Relaxed structures from a DFT study of the aqueous cleavage of the Si-O bond of Si(OCH3)2(CH2OC(O)(CH2CH2CH3))-OCH3 by OH⁻; 3 further explicit waters

They can include metastable forms and fragments. Learned potentials proposed many of the starting structures.

The reactants' complex (8 C, 25 H, 9 O and 1 Si atoms, charge -1, singlet), relaxed in B3LYP-D4 in a continuum of water:
43
pbc="F F F"
C -2.379 2.665 0.524
C -2.655 2.178 -0.897
C -3.255 0.762 -0.953
C -2.333 -0.3 -0.414
O -2.53 -0.977 0.581
O -1.229 -0.438 -1.156
C -0.263 -1.452 -0.793
Si 0.608 -1.18 0.849
O 2.163 -1.602 0.518
C 3.218 -1.708 1.482
O 0.057 -2.061 2.11
C -0.039 -3.486 2.173
O 0.474 0.387 1.288
C 0.38 0.936 2.607
O 1.233 2.465 -0.535
O 1.961 1.239 -2.752
O 3.276 -0.928 -2.044
O -0.399 0.678 -3.733
H -3.301 2.672 1.127
H -1.65 2.018 1.035
H -1.968 3.687 0.518
H -1.73 2.205 -1.495
H -3.366 2.857 -1.396
H -4.188 0.714 -0.373
H -3.485 0.499 -1.998
H -0.753 -2.439 -0.8
H 0.471 -1.435 -1.608
H 3.455 -0.719 1.905
H 2.934 -2.392 2.297
H 4.106 -2.105 0.971
H 0.944 -3.955 2.012
H -0.407 -3.759 3.172
H -0.746 -3.863 1.416
H 0.417 2.029 2.519
H -0.571 0.642 3.076
H 1.218 0.594 3.234
H 1.524 2.002 -1.385
H 2.498 1.82 -3.31
H -0.856 0.349 -2.941
H 2.891 -1.165 -1.179
H 2.783 -0.089 -2.324
H 0.529 0.912 -3.391
H 0.962 1.745 0.065

The products' complex (8 C, 25 H, 9 O and 1 Si atoms, charge -1, singlet), relaxed in B3LYP-D4 in a continuum of water:
43
pbc="F F F"
C -0.565 -2.575 2.957
C 0.891 -2.671 3.412
C 1.894 -2.639 2.256
C 1.948 -1.317 1.53
O 1.741 -0.232 2.055
O 2.287 -1.45 0.252
C 2.371 -0.261 -0.581
Si 0.667 0.374 -1.132
O -0.502 -0.543 -0.375
C -0.859 -1.887 -0.699
O 0.62 0 -2.747
C -0.461 0.319 -3.622
O -1.946 2.884 -0.297
C -2.744 2.667 -1.453
O 0.432 1.911 -0.809
O 1.473 2.618 1.569
O 0.7 3.792 -2.678
O -2.153 0.734 1.454
H -1.252 -2.62 3.816
H -0.822 -3.402 2.274
H -0.76 -1.631 2.423
H 1.047 -3.611 3.965
H 1.123 -1.856 4.118
H 2.918 -2.813 2.633
H 1.691 -3.436 1.525
H 2.967 -0.577 -1.447
H 2.933 0.518 -0.045
H -0.042 -2.583 -0.453
H -1.744 -2.159 -0.106
H -1.102 -1.984 -1.769
H -0.61 1.409 -3.688
H -0.223 -0.068 -4.623
H -1.401 -0.144 -3.278
H -3.764 3.027 -1.248
H -2.797 1.595 -1.714
H -2.348 3.217 -2.325
H -1.026 2.53 -0.488
H 1.672 1.718 1.884
H 1.082 2.438 0.672
H 0.609 3.074 -1.989
H -0.184 3.863 -3.066
H -1.551 0.198 0.892
H -2.21 1.573 0.943

An intermediate (8 C, 25 H, 9 O and 1 Si atoms, charge -1, singlet), relaxed in B3LYP-D4 in a continuum of water:
43
pbc="F F F"
C 1.025 -0.345 4.559
C 1.224 0.921 3.726
C -0.027 1.331 2.938
C -0.505 0.317 1.926
O -1.678 -0.003 1.775
O 0.479 -0.179 1.193
C 0.16 -1.073 0.093
Si -0.57 -0.332 -1.516
O -2.214 -0.013 -1.658
C -2.981 1.065 -1.16
O -0.866 -2.03 -2.068
C -1.946 -2.827 -1.641
O -0.112 1.307 -1.032
C -0.229 2.415 -1.905
O 0.418 -0.173 -2.902
O 2.301 1.804 -0.001
O 1.322 -3.527 -2.419
O 3.077 0.328 -2.287
H 1.934 -0.592 5.13
H 0.786 -1.213 3.922
H 0.198 -0.22 5.278
H 2.07 0.788 3.031
H 1.497 1.762 4.383
H -0.867 1.538 3.616
H 0.174 2.257 2.372
H -0.49 -1.871 0.477
H 1.125 -1.533 -0.161
H -3.934 0.675 -0.767
H -2.467 1.605 -0.351
H -3.208 1.786 -1.964
H -2.158 -2.708 -0.563
H -2.874 -2.584 -2.19
H -1.711 -3.89 -1.821
H -0.504 3.314 -1.328
H -0.999 2.259 -2.679
H 0.726 2.615 -2.422
H 0.352 -0.948 -3.477
H 2.406 1.286 0.81
H 1.375 1.582 -0.302
H 2.065 -2.915 -2.318
H 0.514 -2.959 -2.275
H 2.961 0.843 -1.46
H 2.149 0.138 -2.559
